Relaxed structures from a DFT study of BBB adsorbed on Al-terminated γ-TiAl(110)

They can include metastable forms and reference structures, such as a clean host or a free molecule. Learned potentials proposed many of the starting structures, and made any amorphous part.

A slab (Al48B3Ti36), relaxed in rev-vdW-DF2 with the first 48 atoms held:
87
Lattice="12.1905 0 0 -4.0635 11.2331 0 0 0 22.5" pbc="T T F"
Al 0 1.404 6
Al 4.064 1.404 6
Al 8.127 1.404 6
Al 0 4.212 6
Al 4.064 4.212 6
Al 8.127 4.212 6
Al 0 7.021 6
Al 4.064 7.021 6
Al 8.127 7.021 6
Al 0 9.829 6
Al 4.064 9.829 6
Al 8.127 9.829 6
Ti 2.032 0 7.404
Ti 6.095 0 7.404
Ti 10.159 0 7.404
Ti 2.032 2.808 7.404
Ti 6.095 2.808 7.404
Ti 10.159 2.808 7.404
Ti -2.032 5.617 7.404
Ti 2.032 5.617 7.404
Ti 6.095 5.617 7.404
Ti -2.032 8.425 7.404
Ti 2.032 8.425 7.404
Ti 6.095 8.425 7.404
Al 0 1.404 8.808
Al 4.064 1.404 8.808
Al 8.127 1.404 8.808
Al 0 4.212 8.808
Al 4.064 4.212 8.808
Al 8.127 4.212 8.808
Al 0 7.021 8.808
Al 4.064 7.021 8.808
Al 8.127 7.021 8.808
Al 0 9.829 8.808
Al 4.064 9.829 8.808
Al 8.127 9.829 8.808
Ti 2.032 0 10.212
Ti 6.095 0 10.212
Ti 10.159 0 10.212
Ti 2.032 2.808 10.212
Ti 6.095 2.808 10.212
Ti 10.159 2.808 10.212
Ti -2.032 5.617 10.212
Ti 2.032 5.617 10.212
Ti 6.095 5.617 10.212
Ti -2.032 8.425 10.212
Ti 2.032 8.425 10.212
Ti 6.095 8.425 10.212
Al 0.004 1.397 11.631
Al 4.067 1.406 11.63
Al 8.121 1.406 11.626
Al 0.011 4.2 11.636
Al 4.065 4.223 11.647
Al 8.115 4.205 11.635
Al 0.012 7.028 11.635
Al 4.062 7.011 11.647
Al 8.116 7.033 11.636
Al 0.006 9.828 11.626
Al 4.06 9.827 11.63
Al 8.123 9.836 11.631
Ti -2.032 5.617 12.933
Ti 2.06 0.003 13.042
Ti 6.095 0.001 13.049
Ti 6.067 11.231 13.042
Ti 2.053 2.808 13.057
Ti 6.082 2.815 13.058
Ti 10.155 2.805 13.083
Ti 1.987 5.614 13.097
Ti 6.139 5.62 13.097
Ti -2.027 8.429 13.084
Ti 2.045 8.419 13.057
Ti 6.074 8.425 13.057
Al 0.022 1.365 14.346
Al 8.105 9.868 14.346
Al 4.066 1.41 14.362
Al 8.104 1.377 14.354
Al 4.065 4.224 14.358
Al 4.061 7.01 14.358
Al 4.061 9.824 14.362
Al 0.023 9.857 14.354
Al 0.073 4.186 14.466
Al 8.053 4.197 14.468
Al 0.074 7.037 14.468
Al 8.054 7.047 14.466
B 10.158 4.112 14.823
B -2.03 7.122 14.824
B -2.031 5.617 15.309

A slab (Al48B3Ti36), relaxed in rev-vdW-DF2 with the first 48 atoms held:
87
Lattice="12.1905 0 0 -4.0635 11.2331 0 0 0 22.5" pbc="T T F"
Al 0 1.404 6
Al 4.064 1.404 6
Al 8.127 1.404 6
Al 0 4.212 6
Al 4.064 4.212 6
Al 8.127 4.212 6
Al 0 7.021 6
Al 4.064 7.021 6
Al 8.127 7.021 6
Al 0 9.829 6
Al 4.064 9.829 6
Al 8.127 9.829 6
Ti 2.032 0 7.404
Ti 6.095 0 7.404
Ti 10.159 0 7.404
Ti 2.032 2.808 7.404
Ti 6.095 2.808 7.404
Ti 10.159 2.808 7.404
Ti -2.032 5.617 7.404
Ti 2.032 5.617 7.404
Ti 6.095 5.617 7.404
Ti -2.032 8.425 7.404
Ti 2.032 8.425 7.404
Ti 6.095 8.425 7.404
Al 0 1.404 8.808
Al 4.064 1.404 8.808
Al 8.127 1.404 8.808
Al 0 4.212 8.808
Al 4.064 4.212 8.808
Al 8.127 4.212 8.808
Al 0 7.021 8.808
Al 4.064 7.021 8.808
Al 8.127 7.021 8.808
Al 0 9.829 8.808
Al 4.064 9.829 8.808
Al 8.127 9.829 8.808
Ti 2.032 0 10.212
Ti 6.095 0 10.212
Ti 10.159 0 10.212
Ti 2.032 2.808 10.212
Ti 6.095 2.808 10.212
Ti 10.159 2.808 10.212
Ti -2.032 5.617 10.212
Ti 2.032 5.617 10.212
Ti 6.095 5.617 10.212
Ti -2.032 8.425 10.212
Ti 2.032 8.425 10.212
Ti 6.095 8.425 10.212
Al 4.081 1.389 11.497
Al 0.011 1.389 11.645
Al -0.039 4.241 11.633
Al 4.105 4.271 11.591
Al 0.001 7 11.649
Al 8.114 7.019 11.642
Al -0.001 9.802 11.638
Al 8.108 1.382 11.689
Al 8.104 4.18 11.655
Al 4.068 7.029 11.654
Al 4.05 9.854 11.672
Al 8.164 9.852 11.654
Ti 2.09 2.853 12.715
Ti -2.034 8.402 13.049
Ti 10.249 0.034 13.136
Ti 5.994 2.738 13.079
Ti 10.192 2.767 13.127
Ti 6.073 5.579 13.087
Ti 10.095 5.567 13.052
Ti 2.016 8.398 13.051
Ti 6.134 8.488 13.085
Ti 2.239 0.119 13.156
Ti 5.823 0.065 13.213
Ti 2.089 5.533 13.221
B 3.935 1.755 13.59
Al -0.046 6.974 14.343
Al 4.021 9.883 14.346
Al 8.083 1.368 14.381
Al 0.24 1.52 14.45
Al 8.097 4.149 14.374
Al 8.129 7.003 14.366
Al 4.092 7.094 14.383
Al 8.23 9.865 14.378
Al 4.08 4.055 14.456
Al -0.09 4.243 14.483
Al -0.019 9.646 14.497
B 2.629 2.079 14.728
B 1.984 3.675 14.724
Al 4.354 0.903 15.478
